Relaxed structures from a DFT study of the bcc Mo(110) / 4 atomic planes of hcp Ti(0001) / bcc Mo(110) junction

They can include metastable forms and reference structures, such as a clean host or a free molecule. Learned potentials proposed many of the starting structures, and made any amorphous part.

One of the parted halves (Mo75), relaxed in r2SCAN with the first 30 atoms held:
75
Lattice="7.7343 0 0 0 13.5799 0 0 0 43" pbc="T T F"
Mo 5.735 0.262 33.585
Mo 0.578 1.168 33.585
Mo 3.156 2.073 33.585
Mo 5.735 2.978 33.585
Mo 0.578 3.884 33.585
Mo 3.156 4.789 33.585
Mo 5.735 5.694 33.585
Mo 0.578 6.6 33.585
Mo 3.156 7.505 33.585
Mo 5.735 8.41 33.585
Mo 0.578 9.316 33.585
Mo 3.156 10.221 33.585
Mo 5.735 11.126 33.585
Mo 0.578 12.032 33.585
Mo 3.156 12.937 33.585
Mo 1.867 0.262 35.816
Mo 4.445 1.168 35.816
Mo 7.024 2.073 35.816
Mo 1.867 2.978 35.816
Mo 4.445 3.884 35.816
Mo 7.024 4.789 35.816
Mo 1.867 5.694 35.816
Mo 4.445 6.6 35.816
Mo 7.024 7.505 35.816
Mo 1.867 8.41 35.816
Mo 4.445 9.316 35.816
Mo 7.024 10.221 35.816
Mo 1.867 11.126 35.816
Mo 4.445 12.032 35.816
Mo 7.024 12.937 35.816
Mo 1.867 0.262 26.987
Mo 4.445 1.168 26.987
Mo 7.023 2.074 26.987
Mo 1.868 2.979 26.986
Mo 4.445 3.884 26.986
Mo 7.023 4.79 26.986
Mo 1.866 5.695 26.987
Mo 4.445 6.6 26.986
Mo 7.023 7.506 26.987
Mo 1.868 8.41 26.986
Mo 4.445 9.316 26.987
Mo 7.023 10.222 26.986
Mo 1.867 11.126 26.986
Mo 4.445 12.032 26.986
Mo 7.024 12.937 26.986
Mo 5.734 0.263 29.111
Mo 0.578 1.168 29.111
Mo 3.156 2.073 29.111
Mo 5.735 2.979 29.111
Mo 0.578 3.884 29.111
Mo 3.156 4.789 29.111
Mo 5.734 5.694 29.111
Mo 0.578 6.6 29.111
Mo 3.156 7.505 29.111
Mo 5.735 8.411 29.111
Mo 0.578 9.316 29.111
Mo 3.156 10.221 29.111
Mo 5.734 11.127 29.111
Mo 0.578 12.032 29.111
Mo 3.156 12.937 29.111
Mo 1.867 0.263 31.353
Mo 4.445 1.168 31.353
Mo 7.023 2.073 31.353
Mo 1.867 2.979 31.353
Mo 4.445 3.884 31.353
Mo 7.023 4.789 31.353
Mo 1.867 5.695 31.354
Mo 4.445 6.6 31.353
Mo 7.023 7.505 31.353
Mo 1.867 8.411 31.353
Mo 4.445 9.316 31.353
Mo 7.023 10.221 31.353
Mo 1.867 11.127 31.353
Mo 4.445 12.032 31.353
Mo 7.023 12.937 31.353
